Relaxed structures from a DFT study of the reaction Sn (second layer) + Si (top layer) → Sn (top layer) + Si (second layer) (direct exchange between the top two layers; the two bonded atoms swap places directly, with no adatom or vacancy to help) on H-covered Si(001)-2×1

They can include metastable forms and reference structures, such as a clean host or a free molecule. Learned potentials proposed many of the starting structures, and made any amorphous part.

A slab (H48Si111Sn), relaxed in r2SCAN+rVV10 with the first 64 atoms held:
160
Lattice="15.3748 0 0 0 15.3748 0 0 0 22.5" pbc="T T F"
H 1.922 0.789 6
H 5.766 0.789 6
H 9.609 0.789 6
H 13.453 0.789 6
H 1.922 3.055 6
H 5.766 3.055 6
H 9.609 3.055 6
H 13.453 3.055 6
H 1.922 4.633 6
H 5.766 4.633 6
H 9.609 4.633 6
H 13.453 4.633 6
H 1.922 6.899 6
H 5.766 6.899 6
H 9.609 6.899 6
H 13.453 6.899 6
H 1.922 8.476 6
H 5.766 8.476 6
H 9.609 8.476 6
H 13.453 8.476 6
H 1.922 10.742 6
H 5.766 10.742 6
H 9.609 10.742 6
H 13.453 10.742 6
H 1.922 12.32 6
H 5.766 12.32 6
H 9.609 12.32 6
H 13.453 12.32 6
H 1.922 14.586 6
H 5.766 14.586 6
H 9.609 14.586 6
H 13.453 14.586 6
Si 1.922 1.922 6.968
Si 5.766 1.922 6.968
Si 9.609 1.922 6.968
Si 13.453 1.922 6.968
Si 1.922 5.766 6.968
Si 5.766 5.766 6.968
Si 9.609 5.766 6.968
Si 13.453 5.766 6.968
Si 1.922 9.609 6.968
Si 5.766 9.609 6.968
Si 9.609 9.609 6.968
Si 13.453 9.609 6.968
Si 1.922 13.453 6.968
Si 5.766 13.453 6.968
Si 9.609 13.453 6.968
Si 13.453 13.453 6.968
Si 0 1.922 8.327
Si 3.844 1.922 8.327
Si 7.687 1.922 8.327
Si 11.531 1.922 8.327
Si 0 5.766 8.327
Si 3.844 5.766 8.327
Si 7.687 5.766 8.327
Si 11.531 5.766 8.327
Si 0 9.609 8.327
Si 3.844 9.609 8.327
Si 7.687 9.609 8.327
Si 11.531 9.609 8.327
Si 0 13.453 8.327
Si 3.844 13.453 8.327
Si 7.687 13.453 8.327
Si 11.531 13.453 8.327
Si 3.884 0.002 9.687
Si 7.659 0.002 9.687
Si 11.568 0 9.681
Si 15.35 -0.001 9.681
Si 3.866 3.838 9.679
Si 7.654 3.847 9.691
Si 11.56 3.841 9.684
Si 15.333 3.843 9.683
Si 3.866 7.693 9.679
Si 7.654 7.684 9.691
Si 11.56 7.69 9.684
Si 15.334 7.688 9.682
Si 3.884 11.529 9.687
Si 7.659 11.53 9.687
Si 11.567 11.531 9.681
Si 15.35 11.532 9.68
Si 1.928 -0.001 10.958
Si 9.616 0.004 10.958
Si 1.911 3.84 10.955
Si 9.613 3.845 10.968
Si 1.911 7.69 10.955
Si 9.613 7.685 10.968
Si 1.928 11.531 10.958
Si 9.616 11.526 10.958
Si 5.773 0.006 11.135
Si 5.75 3.832 11.119
Si 13.447 3.846 11.129
Si 5.75 7.699 11.119
Si 13.447 7.685 11.129
Si 5.773 11.525 11.135
Si 13.461 11.535 11.116
Si 13.461 15.37 11.115
Si 1.926 1.921 12.274
Si 9.624 1.923 12.285
Si 1.864 5.765 12.264
Si 9.65 5.765 12.279
Si 1.927 9.61 12.274
Si 9.624 9.608 12.284
Si 1.929 13.453 12.274
Si 9.62 13.453 12.267
Si 5.777 1.927 12.549
Si 13.466 1.913 12.514
Si 5.623 5.765 12.476
Si 13.434 5.765 12.54
Si 5.777 9.603 12.55
Si 13.466 9.618 12.514
Si 5.77 13.453 12.529
Si 13.464 13.453 12.519
Si 0.111 1.916 13.763
Si 3.735 1.924 13.775
Si 7.822 1.883 13.789
Si 11.45 1.907 13.763
Si 0.078 5.765 13.776
Si 3.652 5.765 13.754
Si 11.422 5.765 13.8
Si 0.111 9.614 13.763
Si 3.735 9.606 13.775
Si 7.822 9.647 13.789
Si 11.45 9.623 13.763
Si 0.116 13.452 13.765
Si 3.74 13.452 13.771
Si 7.807 13.452 13.757
Si 11.436 13.452 13.757
Sn 7.704 5.765 13.969
Si 3.127 -0.001 14.99
Si 0.695 3.839 14.989
Si 3.1 3.842 14.989
Si 10.887 3.809 15.022
Si 0.695 7.691 14.988
Si 3.1 7.689 14.989
Si 10.887 7.722 15.021
Si 0.721 11.532 14.987
Si 3.127 11.531 14.991
Si 10.832 11.54 14.986
Si 8.425 11.563 14.988
Si 8.426 15.341 14.987
Si 0.72 15.373 14.987
Si 10.832 15.365 14.985
Si 8.498 3.654 15.169
Si 8.498 7.875 15.169
H 0.154 3.829 16.38
H 11.499 3.801 16.384
H 3.645 3.865 16.379
H 0.154 7.699 16.38
H 3.644 7.666 16.38
H 11.5 7.729 16.383
H 0.181 11.53 16.379
H 3.664 11.53 16.385
H 11.374 11.546 16.378
H 7.887 11.557 16.381
H 7.887 15.345 16.379
H 0.181 15.372 16.38
H 3.663 15.373 16.383
H 11.376 15.36 16.376
H 8.027 3.524 16.579
H 8.028 8.003 16.579

A slab (H48Si111Sn), relaxed in r2SCAN+rVV10 with the first 64 atoms held:
160
Lattice="15.3748 0 0 0 15.3748 0 0 0 22.5" pbc="T T F"
H 1.922 0.789 6
H 5.766 0.789 6
H 9.609 0.789 6
H 13.453 0.789 6
H 1.922 3.055 6
H 5.766 3.055 6
H 9.609 3.055 6
H 13.453 3.055 6
H 1.922 4.633 6
H 5.766 4.633 6
H 9.609 4.633 6
H 13.453 4.633 6
H 1.922 6.899 6
H 5.766 6.899 6
H 9.609 6.899 6
H 13.453 6.899 6
H 1.922 8.476 6
H 5.766 8.476 6
H 9.609 8.476 6
H 13.453 8.476 6
H 1.922 10.742 6
H 5.766 10.742 6
H 9.609 10.742 6
H 13.453 10.742 6
H 1.922 12.32 6
H 5.766 12.32 6
H 9.609 12.32 6
H 13.453 12.32 6
H 1.922 14.586 6
H 5.766 14.586 6
H 9.609 14.586 6
H 13.453 14.586 6
Si 1.922 1.922 6.968
Si 5.766 1.922 6.968
Si 9.609 1.922 6.968
Si 13.453 1.922 6.968
Si 1.922 5.766 6.968
Si 5.766 5.766 6.968
Si 9.609 5.766 6.968
Si 13.453 5.766 6.968
Si 1.922 9.609 6.968
Si 5.766 9.609 6.968
Si 9.609 9.609 6.968
Si 13.453 9.609 6.968
Si 1.922 13.453 6.968
Si 5.766 13.453 6.968
Si 9.609 13.453 6.968
Si 13.453 13.453 6.968
Si 0 1.922 8.327
Si 3.844 1.922 8.327
Si 7.687 1.922 8.327
Si 11.531 1.922 8.327
Si 0 5.766 8.327
Si 3.844 5.766 8.327
Si 7.687 5.766 8.327
Si 11.531 5.766 8.327
Si 0 9.609 8.327
Si 3.844 9.609 8.327
Si 7.687 9.609 8.327
Si 11.531 9.609 8.327
Si 0 13.453 8.327
Si 3.844 13.453 8.327
Si 7.687 13.453 8.327
Si 11.531 13.453 8.327
Si 3.875 0 9.682
Si 7.655 0 9.683
Si 11.568 0 9.68
Si 15.343 0 9.683
Si 3.874 3.841 9.68
Si 7.66 3.845 9.687
Si 11.563 3.844 9.684
Si 15.344 3.842 9.681
Si 3.878 7.687 9.687
Si 7.655 7.687 9.687
Si 11.556 7.687 9.691
Si 15.339 7.687 9.684
Si 3.874 11.533 9.68
Si 7.66 11.53 9.687
Si 11.563 11.531 9.685
Si 15.344 11.532 9.681
Si 9.614 0 10.95
Si 1.922 0 10.958
Si 1.922 3.843 10.957
Si 9.614 3.853 10.969
Si 1.92 7.687 10.957
Si 9.601 7.687 10.976
Si 1.922 11.532 10.957
Si 9.614 11.521 10.97
Si 5.763 0 11.122
Si 13.455 0 11.123
Si 5.761 3.837 11.117
Si 13.456 3.839 11.119
Si 5.769 7.687 11.133
Si 13.45 7.687 11.128
Si 5.761 11.538 11.117
Si 13.456 11.535 11.119
Si 1.923 1.922 12.273
Si 9.614 1.919 12.268
Si 1.919 5.765 12.272
Si 9.604 5.771 12.303
Si 1.919 9.61 12.272
Si 9.604 9.603 12.304
Si 1.923 13.453 12.273
Si 9.614 13.456 12.268
Si 5.764 1.919 12.524
Si 13.456 1.921 12.524
Si 5.752 5.751 12.52
Si 13.455 5.756 12.52
Si 5.752 9.624 12.52
Si 13.455 9.619 12.52
Si 5.764 13.456 12.524
Si 13.456 13.454 12.524
Si 0.11 1.921 13.766
Si 3.735 1.921 13.767
Si 7.799 1.896 13.756
Si 11.425 1.919 13.762
Si 7.767 5.678 13.766
Si 0.107 5.763 13.765
Si 3.729 5.763 13.766
Si 11.439 5.76 13.777
Si 0.107 9.611 13.765
Si 3.729 9.612 13.766
Si 11.439 9.614 13.778
Si 7.767 9.698 13.767
Si 0.11 13.453 13.766
Si 3.735 13.454 13.767
Si 7.799 13.479 13.756
Si 11.425 13.456 13.763
Si 0.718 0 14.986
Si 3.126 0 14.987
Si 8.411 0 14.985
Si 10.818 0 14.986
Si 0.716 3.843 14.986
Si 3.123 3.842 14.988
Si 8.406 3.789 14.986
Si 10.815 3.834 14.989
Si 0.715 7.687 14.983
Si 3.125 7.687 14.984
Si 11.003 7.687 15.049
Si 0.716 11.532 14.987
Si 3.124 11.533 14.988
Si 10.814 11.541 14.989
Si 8.405 11.587 14.986
Sn 8.383 7.687 15.238
H 0.181 0 16.38
H 3.661 0 16.381
H 7.868 0 16.375
H 11.355 0.001 16.379
H 0.179 3.842 16.38
H 3.66 3.844 16.381
H 7.867 3.796 16.378
H 11.347 3.824 16.384
H 0.181 7.687 16.377
H 3.659 7.687 16.378
H 11.689 7.686 16.375
H 0.179 11.532 16.38
H 3.66 11.531 16.381
H 7.866 11.579 16.379
H 11.346 11.552 16.385
H 7.751 7.685 16.834

A slab (H48Si111Sn), relaxed in r2SCAN+rVV10 with the first 64 atoms held:
160
Lattice="15.3748 0 0 0 15.3748 0 0 0 22.5" pbc="T T F"
H 1.922 0.789 6
H 5.766 0.789 6
H 9.609 0.789 6
H 13.453 0.789 6
H 1.922 3.055 6
H 5.766 3.055 6
H 9.609 3.055 6
H 13.453 3.055 6
H 1.922 4.633 6
H 5.766 4.633 6
H 9.609 4.633 6
H 13.453 4.633 6
H 1.922 6.899 6
H 5.766 6.899 6
H 9.609 6.899 6
H 13.453 6.899 6
H 1.922 8.476 6
H 5.766 8.476 6
H 9.609 8.476 6
H 13.453 8.476 6
H 1.922 10.742 6
H 5.766 10.742 6
H 9.609 10.742 6
H 13.453 10.742 6
H 1.922 12.32 6
H 5.766 12.32 6
H 9.609 12.32 6
H 13.453 12.32 6
H 1.922 14.586 6
H 5.766 14.586 6
H 9.609 14.586 6
H 13.453 14.586 6
Si 1.922 1.922 6.968
Si 5.766 1.922 6.968
Si 9.609 1.922 6.968
Si 13.453 1.922 6.968
Si 1.922 5.766 6.968
Si 5.766 5.766 6.968
Si 9.609 5.766 6.968
Si 13.453 5.766 6.968
Si 1.922 9.609 6.968
Si 5.766 9.609 6.968
Si 9.609 9.609 6.968
Si 13.453 9.609 6.968
Si 1.922 13.453 6.968
Si 5.766 13.453 6.968
Si 9.609 13.453 6.968
Si 13.453 13.453 6.968
Si 0 1.922 8.327
Si 3.844 1.922 8.327
Si 7.687 1.922 8.327
Si 11.531 1.922 8.327
Si 0 5.766 8.327
Si 3.844 5.766 8.327
Si 7.687 5.766 8.327
Si 11.531 5.766 8.327
Si 0 9.609 8.327
Si 3.844 9.609 8.327
Si 7.687 9.609 8.327
Si 11.531 9.609 8.327
Si 0 13.453 8.327
Si 3.844 13.453 8.327
Si 7.687 13.453 8.327
Si 11.531 13.453 8.327
Si 7.66 0.001 9.687
Si 11.563 0 9.685
Si 15.344 -0.001 9.681
Si 3.878 3.844 9.687
Si 7.655 3.844 9.687
Si 11.556 3.844 9.691
Si 15.339 3.844 9.684
Si 3.874 7.689 9.68
Si 7.66 7.686 9.687
Si 11.563 7.687 9.684
Si 15.344 7.689 9.681
Si 3.875 11.531 9.682
Si 7.655 11.531 9.683
Si 11.568 11.531 9.68
Si 15.343 11.531 9.683
Si 3.874 15.373 9.68
Si 9.614 11.531 10.95
Si 1.922 -0.001 10.957
Si 9.614 0.01 10.97
Si 1.92 3.844 10.957
Si 9.601 3.844 10.976
Si 1.922 7.688 10.957
Si 9.614 7.678 10.969
Si 1.922 11.531 10.958
Si 5.769 3.844 11.133
Si 13.45 3.844 11.128
Si 5.761 7.694 11.117
Si 13.456 7.692 11.119
Si 5.763 11.531 11.122
Si 13.455 11.531 11.123
Si 5.761 15.368 11.117
Si 13.456 15.371 11.119
Si 1.919 1.921 12.272
Si 9.604 1.928 12.304
Si 1.919 5.766 12.272
Si 9.604 5.76 12.303
Si 1.923 9.61 12.274
Si 9.614 9.612 12.268
Si 9.614 13.45 12.268
Si 1.923 13.453 12.273
Si 5.752 1.907 12.52
Si 13.455 1.912 12.52
Si 5.752 5.78 12.52
Si 13.456 5.775 12.52
Si 5.764 9.613 12.524
Si 13.456 9.61 12.524
Si 5.764 13.449 12.524
Si 13.456 13.452 12.524
Si 7.767 1.833 13.766
Si 0.107 1.919 13.765
Si 3.729 1.919 13.766
Si 11.438 1.917 13.778
Si 0.107 5.768 13.765
Si 3.729 5.769 13.766
Si 11.439 5.771 13.777
Si 7.767 5.853 13.766
Si 0.11 9.61 13.766
Si 3.735 9.61 13.767
Si 7.799 9.635 13.756
Si 11.425 9.612 13.763
Si 7.799 13.426 13.756
Si 0.11 13.452 13.766
Si 3.735 13.452 13.767
Si 11.425 13.45 13.763
Si 0.716 -0.001 14.987
Si 0.715 3.844 14.983
Si 3.125 3.844 14.984
Si 11.002 3.844 15.049
Si 0.716 7.688 14.987
Si 3.124 7.689 14.988
Si 8.406 7.742 14.986
Si 10.815 7.697 14.989
Si 0.717 11.531 14.986
Si 3.126 11.531 14.987
Si 8.411 11.531 14.985
Si 10.818 11.531 14.986
Si 8.405 15.319 14.986
Si 3.124 15.373 14.988
Si 10.814 15.365 14.99
Sn 8.383 3.844 15.238
H 3.66 0 16.381
H 0.181 3.844 16.377
H 3.659 3.844 16.378
H 11.687 3.845 16.375
H 0.179 7.688 16.38
H 3.66 7.687 16.381
H 7.866 7.734 16.378
H 11.347 7.708 16.384
H 0.181 11.531 16.38
H 3.661 11.531 16.381
H 7.868 11.53 16.375
H 11.355 11.531 16.379
H 7.866 15.326 16.378
H 0.179 15.373 16.38
H 11.346 15.355 16.385
H 7.751 3.843 16.833
